Relaxed structures from a DFT study of the reaction As2(g) → As2* (adsorption of a growth species) on clean GaAs(001)-c(4×4)β

They can include metastable forms and reference structures, such as a clean host or a free molecule. Learned potentials proposed many of the starting structures, and made any amorphous part.

A slab (As40Ga24H12), relaxed in r2SCAN+rVV10 with the first 28 atoms held:
76
Lattice="11.2954 0 0 0 11.2954 0 0 0 25" pbc="T T F"
H 0.589 0.589 6
H 6.237 0.589 6
H 2.235 2.235 6
H 7.882 2.235 6
H 5.058 5.058 6
H 10.706 5.058 6
H 0.589 6.237 6
H 6.237 6.237 6
H 2.235 7.882 6
H 7.882 7.882 6
H 5.058 10.706 6
H 10.706 10.706 6
As 1.412 1.412 6.994
As 7.06 1.412 6.994
As 4.236 4.236 6.994
As 9.883 4.236 6.994
As 1.412 7.06 6.994
As 7.06 7.06 6.994
As 4.236 9.883 6.994
As 9.883 9.883 6.994
Ga 2.824 0 8.406
Ga 8.472 0 8.406
Ga 0 2.824 8.406
Ga 5.648 2.824 8.406
Ga 2.824 5.648 8.406
Ga 8.472 5.648 8.406
Ga 0 8.472 8.406
Ga 5.648 8.472 8.406
As 9.863 1.443 9.802
As 4.234 1.467 9.824
As 1.476 4.243 9.811
As 7.072 4.223 9.818
As 4.224 7.081 9.846
As 9.871 7.106 9.81
As 1.454 9.845 9.813
As 7.104 9.879 9.817
Ga 0.02 0.009 11.156
Ga 5.679 0.029 11.199
Ga 8.515 2.877 11.234
Ga 0.077 5.722 11.167
Ga 2.963 2.977 11.272
Ga 5.675 5.656 11.259
Ga 2.889 8.534 11.297
Ga 8.526 8.527 11.268
As 1.503 1.448 12.462
As 9.966 4.299 12.529
As 7.113 7.074 12.636
As 7.074 1.479 12.65
As 1.402 7.138 12.706
As 4.333 9.917 12.656
As 9.919 9.956 12.672
As 4.306 4.323 12.854
Ga 0.058 2.81 13.81
Ga 3.02 0.232 13.919
Ga 8.713 5.785 13.971
Ga 8.313 11.195 14.047
Ga 5.64 8.402 14.09
Ga 5.731 2.798 14.246
Ga 2.904 5.897 14.21
Ga 11.241 8.544 14.165
As 9.951 1.385 15.216
As 1.546 10.171 15.306
As 1.319 4.067 15.435
As 7.453 4.31 15.453
As 4.191 1.478 15.644
As 10.11 6.92 15.593
As 7.047 9.723 15.566
As 4.298 7.193 15.769
As 0.228 0.391 16.797
As 8.992 2.931 16.833
As 3.237 9.194 16.827
As 5.197 10.86 16.822
As 8.338 7.74 17.03
As 6.904 5.88 17.235
As 1.56 2.473 17.274
As 11.05 4.274 17.29

A slab (As40Ga24H12), relaxed in r2SCAN+rVV10 with the first 28 atoms held:
76
Lattice="11.2954 0 0 0 11.2954 0 0 0 25" pbc="T T F"
H 0.589 0.589 6
H 6.237 0.589 6
H 2.235 2.235 6
H 7.882 2.235 6
H 5.058 5.058 6
H 10.706 5.058 6
H 0.589 6.237 6
H 6.237 6.237 6
H 2.235 7.882 6
H 7.882 7.882 6
H 5.058 10.706 6
H 10.706 10.706 6
As 1.412 1.412 6.994
As 7.06 1.412 6.994
As 4.236 4.236 6.994
As 9.883 4.236 6.994
As 1.412 7.06 6.994
As 7.06 7.06 6.994
As 4.236 9.883 6.994
As 9.883 9.883 6.994
Ga 2.824 0 8.406
Ga 8.472 0 8.406
Ga 0 2.824 8.406
Ga 5.648 2.824 8.406
Ga 2.824 5.648 8.406
Ga 8.472 5.648 8.406
Ga 0 8.472 8.406
Ga 5.648 8.472 8.406
As 9.876 1.428 9.832
As 4.224 1.465 9.819
As 1.472 4.214 9.821
As 7.105 4.192 9.812
As 4.2 7.099 9.802
As 9.891 7.107 9.817
As 1.421 9.892 9.812
As 7.105 9.898 9.826
Ga 5.62 5.615 11.14
Ga 5.69 0.074 11.204
Ga 0.057 5.677 11.182
Ga 2.873 8.566 11.228
Ga 0.029 0.03 11.261
Ga 2.896 2.881 11.304
Ga 8.542 2.863 11.283
Ga 8.621 8.622 11.251
As 7.117 7.084 12.384
As 10.035 4.223 12.626
As 1.435 7.146 12.61
As 4.245 10.003 12.603
As 1.482 1.42 12.669
As 7.067 1.481 12.706
As 4.276 4.289 12.745
As 9.964 9.98 12.826
Ga 5.728 8.495 13.738
Ga 8.524 5.705 13.762
Ga 0.047 2.751 14.131
Ga 2.74 5.691 14.067
Ga 8.593 0.257 14.203
Ga 5.601 2.808 14.225
Ga 0.243 8.603 14.195
Ga 2.796 11.257 14.151
As 7.186 4.426 15.321
As 9.793 7.043 15.322
As 4.418 7.151 15.254
As 7.068 9.749 15.309
As 1.368 4.328 15.546
As 4.328 1.2 15.663
As 10.011 1.528 15.767
As 1.531 9.962 15.782
As 8.886 3.484 16.843
As 10.699 5.31 16.811
As 6.141 6.161 16.751
As 8.006 7.98 16.769
As 3.48 8.785 16.826
As 5.343 10.534 16.859
As 3.23 4.193 17.137
As 3.513 1.99 17.767

A slab (As40Ga24H12), relaxed in r2SCAN+rVV10 with the first 28 atoms held:
76
Lattice="11.2954 0 0 0 11.2954 0 0 0 25" pbc="T T F"
H 0.589 0.589 6
H 6.237 0.589 6
H 2.235 2.235 6
H 7.882 2.235 6
H 5.058 5.058 6
H 10.706 5.058 6
H 0.589 6.237 6
H 6.237 6.237 6
H 2.235 7.882 6
H 7.882 7.882 6
H 5.058 10.706 6
H 10.706 10.706 6
As 1.412 1.412 6.994
As 7.06 1.412 6.994
As 4.236 4.236 6.994
As 9.883 4.236 6.994
As 1.412 7.06 6.994
As 7.06 7.06 6.994
As 4.236 9.883 6.994
As 9.883 9.883 6.994
Ga 2.824 0 8.406
Ga 8.472 0 8.406
Ga 0 2.824 8.406
Ga 5.648 2.824 8.406
Ga 2.824 5.648 8.406
Ga 8.472 5.648 8.406
Ga 0 8.472 8.406
Ga 5.648 8.472 8.406
As 9.865 1.448 9.818
As 4.217 1.474 9.816
As 1.471 4.222 9.82
As 7.097 4.204 9.817
As 4.21 7.085 9.822
As 9.899 7.094 9.821
As 1.425 9.879 9.806
As 7.11 9.886 9.819
Ga 0.015 0.031 11.212
Ga 5.682 0.064 11.174
Ga 5.651 5.631 11.188
Ga 0.076 5.678 11.207
Ga 2.857 8.54 11.241
Ga 8.607 8.591 11.249
Ga 2.898 2.903 11.3
Ga 8.552 2.898 11.28
As 7.158 7.06 12.468
As 1.46 1.427 12.607
As 7.081 1.475 12.648
As 4.248 9.987 12.571
As 10.022 4.259 12.654
As 1.404 7.164 12.671
As 4.28 4.285 12.783
As 9.966 9.977 12.755
Ga 5.722 8.5 13.74
Ga 8.66 5.814 13.92
Ga 8.566 0.196 14.113
Ga 11.281 2.692 14.077
Ga 2.768 5.739 14.098
Ga 2.804 11.284 14.061
Ga 5.669 2.774 14.185
Ga 0.082 8.579 14.245
As 7.256 4.403 15.347
As 4.442 7.186 15.321
As 7.011 9.828 15.282
As 1.365 4.23 15.501
As 4.194 1.337 15.569
As 9.907 7.054 15.568
As 10.004 1.38 15.681
As 1.525 10.011 15.686
As 8.015 8.089 16.747
As 6.239 6.206 16.771
As 3.442 8.926 16.795
As 5.27 10.764 16.78
As 8.828 3.176 16.884
As 2.74 3.234 17.229
As 10.931 4.521 17.314
As 0.784 2.613 18.339

A slab (As40Ga24H12), relaxed in r2SCAN+rVV10 with the first 28 atoms held:
76
Lattice="11.2954 0 0 0 11.2954 0 0 0 25" pbc="T T F"
H 0.589 0.589 6
H 6.237 0.589 6
H 2.235 2.235 6
H 7.882 2.235 6
H 5.058 5.058 6
H 10.706 5.058 6
H 0.589 6.237 6
H 6.237 6.237 6
H 2.235 7.882 6
H 7.882 7.882 6
H 5.058 10.706 6
H 10.706 10.706 6
As 1.412 1.412 6.994
As 7.06 1.412 6.994
As 4.236 4.236 6.994
As 9.883 4.236 6.994
As 1.412 7.06 6.994
As 7.06 7.06 6.994
As 4.236 9.883 6.994
As 9.883 9.883 6.994
Ga 2.824 0 8.406
Ga 8.472 0 8.406
Ga 0 2.824 8.406
Ga 5.648 2.824 8.406
Ga 2.824 5.648 8.406
Ga 8.472 5.648 8.406
Ga 0 8.472 8.406
Ga 5.648 8.472 8.406
As 9.858 1.439 9.819
As 4.239 1.464 9.821
As 1.464 4.239 9.822
As 7.086 4.21 9.819
As 4.21 7.086 9.819
As 9.887 7.112 9.822
As 1.438 9.858 9.819
As 7.112 9.887 9.821
Ga 0.008 0.008 11.2
Ga 5.716 0.068 11.201
Ga 0.068 5.716 11.202
Ga 5.656 5.655 11.199
Ga 2.931 2.931 11.268
Ga 8.517 2.87 11.271
Ga 2.869 8.517 11.271
Ga 8.579 8.579 11.269
As 1.458 1.458 12.528
As 7.107 7.104 12.528
As 9.952 4.304 12.583
As 4.304 9.952 12.581
As 7.105 1.457 12.733
As 1.457 7.105 12.734
As 4.305 4.305 12.779
As 9.952 9.953 12.779
Ga 2.869 0.066 13.921
Ga 0.067 2.867 13.922
Ga 8.515 5.713 13.924
Ga 5.713 8.514 13.919
Ga 8.517 0.067 14.23
Ga 5.714 2.869 14.227
Ga 2.868 5.711 14.227
Ga 0.063 8.517 14.227
As 4.158 1.339 15.543
As 10.07 1.601 15.545
As 1.344 4.153 15.542
As 7.25 4.416 15.545
As 9.8 6.991 15.545
As 4.418 7.246 15.539
As 6.988 9.799 15.542
As 1.601 10.066 15.541
As 9.073 3.421 16.949
As 10.82 5.17 16.94
As 3.417 9.059 16.946
As 5.167 10.804 16.941
As 0.598 0.591 16.956
As 2.344 2.335 16.961
As 6.236 6.239 16.955
As 7.978 7.984 16.966

A slab (As40Ga24H12), relaxed in r2SCAN+rVV10 with the first 28 atoms held:
76
Lattice="11.2954 0 0 0 11.2954 0 0 0 25" pbc="T T F"
H 0.589 0.589 6
H 6.237 0.589 6
H 2.235 2.235 6
H 7.882 2.235 6
H 5.058 5.058 6
H 10.706 5.058 6
H 0.589 6.237 6
H 6.237 6.237 6
H 2.235 7.882 6
H 7.882 7.882 6
H 5.058 10.706 6
H 10.706 10.706 6
As 1.412 1.412 6.994
As 7.06 1.412 6.994
As 4.236 4.236 6.994
As 9.883 4.236 6.994
As 1.412 7.06 6.994
As 7.06 7.06 6.994
As 4.236 9.883 6.994
As 9.883 9.883 6.994
Ga 2.824 0 8.406
Ga 8.472 0 8.406
Ga 0 2.824 8.406
Ga 5.648 2.824 8.406
Ga 2.824 5.648 8.406
Ga 8.472 5.648 8.406
Ga 0 8.472 8.406
Ga 5.648 8.472 8.406
As 9.881 1.426 9.809
As 4.232 1.454 9.818
As 1.468 4.233 9.812
As 7.09 4.208 9.809
As 4.198 7.104 9.811
As 9.888 7.111 9.838
As 1.432 9.871 9.82
As 7.107 9.891 9.824
Ga 0.022 0.019 11.232
Ga 5.676 0.037 11.208
Ga 8.555 2.877 11.231
Ga 0.081 5.699 11.207
Ga 5.643 5.657 11.161
Ga 2.911 2.906 11.26
Ga 2.857 8.534 11.274
Ga 8.593 8.613 11.279
As 7.051 7.148 12.473
As 7.15 1.423 12.637
As 1.437 1.494 12.577
As 10.005 4.249 12.585
As 4.243 9.973 12.643
As 4.277 4.303 12.72
As 1.494 7.077 12.714
As 9.991 9.957 12.813
Ga 8.546 5.761 13.742
Ga 5.555 8.393 13.938
Ga 2.74 0.04 14.015
Ga 5.782 2.885 14.017
Ga 0.016 2.807 14.081
Ga 8.607 0.189 14.206
Ga 2.886 5.687 14.234
Ga 0.303 8.627 14.217
As 7.253 4.44 15.286
As 9.831 7.067 15.33
As 7.001 9.79 15.322
As 4.363 1.388 15.355
As 1.37 4.194 15.563
As 4.287 7.201 15.617
As 10.039 1.509 15.724
As 1.318 10.347 15.698
As 6.196 6.136 16.748
As 8.937 3.454 16.787
As 10.787 5.261 16.794
As 7.989 8 16.778
As 5.373 11.028 16.858
As 3.296 2.548 17.209
As 3.179 9.882 17.309
As 2.581 0.708 18.419

A slab (As40Ga24H12), relaxed in r2SCAN+rVV10 with the first 28 atoms held:
76
Lattice="11.2954 0 0 0 11.2954 0 0 0 25" pbc="T T F"
H 0.589 0.589 6
H 6.237 0.589 6
H 2.235 2.235 6
H 7.882 2.235 6
H 5.058 5.058 6
H 10.706 5.058 6
H 0.589 6.237 6
H 6.237 6.237 6
H 2.235 7.882 6
H 7.882 7.882 6
H 5.058 10.706 6
H 10.706 10.706 6
As 1.412 1.412 6.994
As 7.06 1.412 6.994
As 4.236 4.236 6.994
As 9.883 4.236 6.994
As 1.412 7.06 6.994
As 7.06 7.06 6.994
As 4.236 9.883 6.994
As 9.883 9.883 6.994
Ga 2.824 0 8.406
Ga 8.472 0 8.406
Ga 0 2.824 8.406
Ga 5.648 2.824 8.406
Ga 2.824 5.648 8.406
Ga 8.472 5.648 8.406
Ga 0 8.472 8.406
Ga 5.648 8.472 8.406
As 9.873 1.441 9.822
As 4.228 1.465 9.821
As 1.465 4.228 9.821
As 7.086 4.211 9.819
As 4.211 7.086 9.819
As 9.883 7.107 9.806
As 1.441 9.873 9.822
As 7.107 9.883 9.806
Ga 0.042 0.042 11.223
Ga 5.683 0.028 11.181
Ga 5.609 5.609 11.21
Ga 0.028 5.683 11.181
Ga 8.592 8.592 11.241
Ga 2.937 2.937 11.291
Ga 8.545 2.891 11.262
Ga 2.891 8.545 11.262
As 7.097 7.097 12.444
As 1.482 1.482 12.586
As 7.085 1.456 12.613
As 9.958 4.293 12.643
As 1.456 7.085 12.613
As 4.293 9.958 12.643
As 4.283 4.283 12.846
As 9.967 9.967 12.757
Ga 8.446 5.735 13.893
Ga 5.735 8.446 13.893
Ga 2.963 0.186 14.028
Ga 0.186 2.963 14.028
Ga 8.481 0.127 14.093
Ga 0.127 8.481 14.093
Ga 5.668 2.682 14.201
Ga 2.682 5.668 14.201
As 9.994 1.578 15.411
As 7.101 4.361 15.389
As 4.361 7.101 15.389
As 9.819 7.096 15.38
As 7.096 9.819 15.38
As 1.578 9.994 15.411
As 4.189 1.427 15.721
As 1.427 4.189 15.721
As 8.991 3.436 16.811
As 10.79 5.295 16.807
As 3.437 8.991 16.812
As 5.295 10.79 16.807
As 5.533 5.532 16.871
As 0.109 0.109 17.027
As 8.46 8.46 17.019
As 9.946 9.944 18.142

A slab (As40Ga24H12), relaxed in r2SCAN+rVV10 with the first 28 atoms held:
76
Lattice="11.2954 0 0 0 11.2954 0 0 0 25" pbc="T T F"
H 0.589 0.589 6
H 6.237 0.589 6
H 2.235 2.235 6
H 7.882 2.235 6
H 5.058 5.058 6
H 10.706 5.058 6
H 0.589 6.237 6
H 6.237 6.237 6
H 2.235 7.882 6
H 7.882 7.882 6
H 5.058 10.706 6
H 10.706 10.706 6
As 1.412 1.412 6.994
As 7.06 1.412 6.994
As 4.236 4.236 6.994
As 9.883 4.236 6.994
As 1.412 7.06 6.994
As 7.06 7.06 6.994
As 4.236 9.883 6.994
As 9.883 9.883 6.994
Ga 2.824 0 8.406
Ga 8.472 0 8.406
Ga 0 2.824 8.406
Ga 5.648 2.824 8.406
Ga 2.824 5.648 8.406
Ga 8.472 5.648 8.406
Ga 0 8.472 8.406
Ga 5.648 8.472 8.406
As 9.869 1.432 9.82
As 4.235 1.467 9.811
As 1.454 4.232 9.818
As 7.104 4.199 9.811
As 4.209 7.09 9.809
As 9.89 7.107 9.823
As 1.426 9.88 9.808
As 7.111 9.888 9.839
Ga 0.016 0.019 11.229
Ga 5.699 0.082 11.208
Ga 5.66 5.645 11.161
Ga 0.037 5.676 11.209
Ga 2.876 8.555 11.232
Ga 2.909 2.91 11.258
Ga 8.532 2.858 11.276
Ga 8.612 8.591 11.28
As 7.151 7.05 12.48
As 1.494 1.434 12.569
As 9.971 4.244 12.643
As 1.421 7.152 12.638
As 4.249 10.004 12.586
As 7.074 1.495 12.717
As 4.304 4.28 12.717
As 9.955 9.99 12.813
Ga 5.761 8.546 13.745
Ga 8.4 5.558 13.949
Ga 0.04 2.737 14.005
Ga 2.885 5.783 14.014
Ga 2.797 0.01 14.076
Ga 8.625 0.302 14.218
Ga 5.69 2.897 14.234
Ga 0.182 8.602 14.212
As 1.4 4.348 15.343
As 9.799 6.994 15.339
As 4.44 7.251 15.288
As 7.065 9.833 15.334
As 4.188 1.372 15.55
As 7.204 4.285 15.625
As 10.361 1.304 15.684
As 1.505 10.038 15.724
As 6.136 6.196 16.751
As 7.999 7.989 16.783
As 3.453 8.937 16.786
As 5.252 10.79 16.794
As 11.052 5.341 16.871
As 2.592 3.274 17.17
As 9.918 3.145 17.319
As 0.753 2.575 18.414

A slab (As40Ga24H12), relaxed in r2SCAN+rVV10 with the first 28 atoms held:
76
Lattice="11.2954 0 0 0 11.2954 0 0 0 25" pbc="T T F"
H 0.589 0.589 6
H 6.237 0.589 6
H 2.235 2.235 6
H 7.882 2.235 6
H 5.058 5.058 6
H 10.706 5.058 6
H 0.589 6.237 6
H 6.237 6.237 6
H 2.235 7.882 6
H 7.882 7.882 6
H 5.058 10.706 6
H 10.706 10.706 6
As 1.412 1.412 6.994
As 7.06 1.412 6.994
As 4.236 4.236 6.994
As 9.883 4.236 6.994
As 1.412 7.06 6.994
As 7.06 7.06 6.994
As 4.236 9.883 6.994
As 9.883 9.883 6.994
Ga 2.824 0 8.406
Ga 8.472 0 8.406
Ga 0 2.824 8.406
Ga 5.648 2.824 8.406
Ga 2.824 5.648 8.406
Ga 8.472 5.648 8.406
Ga 0 8.472 8.406
Ga 5.648 8.472 8.406
As 9.876 1.432 9.819
As 4.219 1.469 9.814
As 1.469 4.221 9.82
As 7.091 4.212 9.811
As 4.2 7.093 9.816
As 9.893 7.108 9.816
As 1.431 9.873 9.824
As 7.114 9.884 9.818
Ga 0.03 0.031 11.243
Ga 5.679 0.049 11.176
Ga 8.546 2.885 11.248
Ga 5.622 5.628 11.177
Ga 0.056 5.685 11.184
Ga 2.893 2.892 11.3
Ga 2.884 8.549 11.267
Ga 8.628 8.612 11.257
As 7.098 7.119 12.423
As 1.462 1.437 12.636
As 7.1 1.459 12.616
As 10.014 4.245 12.613
As 4.26 10.001 12.616
As 1.451 7.098 12.663
As 4.283 4.269 12.772
As 9.963 9.989 12.816
Ga 8.485 5.701 13.767
Ga 5.793 8.587 13.826
Ga 2.866 0.061 14.119
Ga 5.584 2.639 14.132
Ga 0.079 2.823 14.101
Ga 8.523 0.227 14.183
Ga 2.734 5.628 14.151
Ga 0.288 8.66 14.159
As 7.151 4.334 15.273
As 9.77 7.072 15.321
As 4.445 7.173 15.285
As 7.114 9.84 15.407
As 4.152 1.427 15.692
As 10.006 1.52 15.672
As 1.512 4.107 15.671
As 1.573 10.016 15.729
As 10.774 5.178 16.526
As 8.9 3.419 16.78
As 6.106 6.012 16.791
As 3.521 8.913 16.801
As 5.304 10.798 16.771
As 8.022 7.614 17.011
As 10.972 5.974 18.816
As 8.761 6.381 19.046
